Relaxed surfaces of Ca2SrAlN3 (P21/c)

Miller indices refer to the conventional cell with roughly a = 7.0 Å, b = 6.2 Å, c = 9.9 Å, beta = 93.8°. A slab's termination, or an adsorbate's site, needn't be the most stable one. Unless it was free, the lattice is the bulk crystal's, which may come from another functional.

A (100) slab (8 Al, 16 Ca, 24 N and 8 Sr atoms), relaxed in r2SCAN:
56
Lattice="6.259 0 0 0 9.8166 0 0 0 27.6578" pbc="T T F"
Ca 1.282 2.607 7.823
Sr 4.317 4.217 7.756
Ca 1.848 7.515 7.823
Sr 5.072 9.125 7.756
N 3.447 1.927 8.25
N 5.942 6.836 8.25
N 0.753 0.456 8.716
N 2.377 5.364 8.716
Al 2.553 0.623 9.297
Al 0.577 5.532 9.297
N 6.11 3.796 9.54
N 3.278 8.704 9.54
Ca 5.319 1.623 9.948
Ca 4.069 6.531 9.948
Ca 2.309 3.482 10.69
Ca 0.82 8.39 10.69
N 2.995 1.247 11.095
N 0.135 6.155 11.095
Al 5.694 4.413 11.412
Al 3.695 9.321 11.412
N 3.924 4.654 12.023
N 5.465 9.562 12.023
N 0.376 3.329 12.64
N 2.753 8.238 12.64
Ca 4.396 2.191 12.832
Ca 4.993 7.099 12.832
Sr 1.281 0.89 12.892
Sr 1.848 5.798 12.892
Ca 1.266 3.246 14.826
Sr 4.411 4.547 14.766
Ca 1.863 8.154 14.826
Sr 4.978 9.455 14.766
N 3.506 2.108 15.018
N 5.883 7.016 15.018
N 0.794 0.783 15.635
N 2.335 5.692 15.635
Al 2.564 1.024 16.246
Al 0.565 5.933 16.246
N 6.124 4.19 16.562
N 3.265 9.098 16.562
Ca 5.439 1.955 16.967
Ca 3.95 6.864 16.967
Ca 2.19 3.814 17.71
Ca 0.94 8.722 17.71
N 2.981 1.641 18.118
N 0.149 6.549 18.118
Al 5.682 4.814 18.361
Al 3.706 9.722 18.361
N 5.506 0.073 18.942
N 3.883 4.981 18.942
N 0.317 3.51 19.408
N 2.812 8.418 19.408
Ca 4.411 2.83 19.835
Ca 4.977 7.739 19.835
Sr 1.187 1.22 19.902
Sr 1.942 6.128 19.902

A (001) slab (8 Al, 16 Ca, 24 N and 8 Sr atoms), relaxed in r2SCAN:
56
Lattice="6.259 0 0 0 7.0104 0 0 0 33.9537" pbc="T T F"
Ca 5.073 2.87 7.691
N 5.766 4.94 8.258
Ca 4.068 6.736 8.294
N 0.202 1.12 8.416
Sr 1.677 3.268 8.832
Al 0.6 6.315 8.986
N 2.344 5.728 9.506
N 3.915 2.056 9.684
Al 5.694 1.442 10.159
Sr 4.504 4.599 10.474
N 6.061 6.687 10.825
Ca 2.242 0.825 10.963
N 0.356 2.751 11.216
Ca 1.333 4.898 11.577
Ca 4.519 2.529 12.663
N 3.512 4.63 12.971
Ca 5.357 6.608 13.092
N 2.983 0.729 13.303
Sr 1.38 2.72 13.746
Al 2.57 5.946 13.962
N 0.79 5.348 14.26
N 5.452 1.682 14.794
Al 3.678 1.055 15.106
Sr 4.91 4.316 15.296
N 3.274 6.276 15.737
Ca 0.869 0.402 15.949
N 2.728 2.322 16.151
Ca 1.772 4.453 16.458
Ca 4.901 2.187 17.496
N 5.857 4.318 17.803
Ca 3.999 6.238 18.005
N 0.144 0.364 18.216
Sr 1.78 2.324 18.658
Al 0.548 5.585 18.847
N 2.322 4.958 19.16
N 3.919 1.292 19.693
Al 5.7 0.694 19.992
Sr 4.51 3.921 20.208
N 6.113 5.911 20.651
Ca 2.228 0.033 20.862
N 0.382 2.011 20.983
Ca 1.389 4.111 21.291
Ca 4.462 1.742 22.376
N 3.486 3.889 22.738
Ca 5.372 5.815 22.99
N 2.932 6.963 23.129
Sr 1.374 2.041 23.48
Al 2.564 5.198 23.794
N 0.785 4.584 24.27
N 5.474 0.912 24.448
Al 3.73 0.325 24.968
Sr 4.807 3.372 25.122
N 3.331 5.52 25.537
N 2.637 1.701 25.695
Ca 0.938 6.915 25.66
Ca 1.944 3.77 26.263

A (011) slab (8 Al, 16 Ca, 24 N and 8 Sr atoms), relaxed in r2SCAN:
56
Lattice="7.0104 0 0 -0.7405 11.6186 0 0 0 26.0079" pbc="T T F"
Ca 5.567 5.27 7.789
Ca 2.134 6.91 8.185
Sr 3.26 1.798 8.539
N 5.58 3.127 8.551
Sr 4.391 9.491 8.77
N 1.849 8.987 8.852
N 4.14 6.286 9.139
Al 6.166 1.546 9.542
N 0.967 0.934 9.59
Ca 0.633 3.927 9.63
N 0.277 6.328 9.635
N 4.773 0.253 9.775
Al 0.676 8.273 10.152
Ca 1.86 10.855 10.246
Al 5.488 6.809 10.374
Ca 4.561 4.085 10.529
N 5.846 8.653 10.673
N 2.469 3.262 11.034
Al 1.214 1.833 11.24
N 6.437 2.6 11.26
Sr 2.334 5.949 11.498
Ca 5.997 10.897 11.498
N 1.701 8.545 11.747
N 4.966 6.094 12.09
Sr 4.379 1.342 12.25
Ca 3.983 8.512 12.374
N 1.713 0.689 12.621
Ca -0.092 7.513 12.943
Ca 6.362 4.106 13.065
N 4.557 10.93 13.387
Ca 2.287 3.107 13.634
Sr 1.891 10.277 13.758
N 1.304 5.524 13.918
N 4.569 3.074 14.261
Ca 0.273 0.722 14.51
Sr 3.936 5.67 14.51
N -0.167 9.019 14.748
Al 5.056 9.786 14.768
N 3.801 8.356 14.974
N 0.424 2.966 15.335
Ca 1.709 7.533 15.478
Al 0.781 4.81 15.634
Ca 4.41 0.764 15.762
Al 5.594 3.346 15.856
N 1.497 11.365 16.233
N 5.993 5.291 16.373
Ca 5.637 7.692 16.378
N 5.303 10.685 16.418
Al 0.104 10.072 16.466
N 2.13 5.333 16.869
Sr 1.879 2.128 17.238
N 4.421 2.632 17.155
N 0.69 8.491 17.457
Sr 3.01 9.82 17.469
Ca 4.136 4.708 17.823
Ca 0.703 6.349 18.218

A (10-2) slab (12 Al, 24 Ca, 36 N and 12 Sr atoms), relaxed in r2SCAN:
84
Lattice="6.259 0 0 0 16.498 0 0 0 28.1287" pbc="T T F"
Sr 5.237 6.785 7.948
Sr 4.152 15.034 7.948
N 3.677 5.123 8.587
N 5.712 13.372 8.587
Ca 4.923 1.823 8.906
Ca 1.391 4.161 8.904
Ca 4.466 10.072 8.906
Ca 1.738 12.41 8.904
N 0.992 6.537 9.412
N 2.137 14.786 9.412
Al 2.85 6.4 9.727
N 3.795 8.038 9.713
Al 0.279 14.649 9.727
N 5.594 16.287 9.713
N 2.931 2.448 9.947
N 0.199 10.697 9.947
Al 3.985 4.036 10.082
Al 5.404 12.285 10.082
Ca 1.822 0.47 10.393
N 5.755 3.471 10.404
Ca 1.307 8.719 10.393
N 3.633 11.72 10.404
Ca 5.64 6.183 11.074
Ca 3.749 14.432 11.074
N 3.264 5.282 11.354
N 6.125 13.531 11.354
Sr 4.934 1.202 11.904
Sr 4.455 9.451 11.904
Sr 1.456 3.362 11.982
Sr 1.674 11.611 11.982
N 6.146 7.76 12.656
N 3.243 16.009 12.656
Ca 2.258 6.692 13.03
Ca 0.872 14.941 13.03
Ca 4.428 4.275 13.182
Ca 4.96 12.524 13.182
N 0.767 1.136 13.376
N 2.363 9.385 13.376
Al 2.553 0.749 13.906
N 0.371 5.004 13.927
Al 0.576 8.998 13.906
N 2.758 13.253 13.927
N 3.501 2.383 14.202
Al 5.683 6.637 14.223
N 5.888 10.631 14.202
Al 3.706 14.886 14.223
N 3.896 6.25 14.753
N 5.492 14.499 14.753
Ca 1.299 3.111 14.947
Ca 1.831 11.36 14.947
Ca 5.387 0.694 15.099
Ca 4.001 8.943 15.099
N 0.113 7.876 15.472
N 3.017 16.125 15.472
Sr 4.585 4.024 16.147
Sr 4.803 12.273 16.147
Sr 1.804 6.184 16.225
Sr 1.325 14.433 16.225
N 0.134 2.104 16.775
N 2.995 10.353 16.775
Ca 2.51 1.204 17.055
Ca 0.619 9.452 17.055
N 2.626 3.915 17.724
Ca 4.952 6.916 17.736
N 0.504 12.164 17.724
Ca 4.437 15.165 17.736
Al 0.855 3.35 18.047
Al 2.274 11.599 18.047
N 6.06 4.938 18.181
N 3.328 13.187 18.181
Al 5.98 0.986 18.402
N 2.464 7.598 18.416
Al 3.409 9.235 18.402
N 0.665 15.847 18.416
N 4.122 0.849 18.716
N 5.267 9.098 18.716
Ca 4.521 3.225 19.225
Ca 1.793 5.563 19.223
Ca 4.868 11.474 19.225
Ca 1.336 13.812 19.223
N 0.547 2.263 19.542
N 2.582 10.512 19.542
Sr 2.107 0.602 20.181
Sr 1.022 8.851 20.181
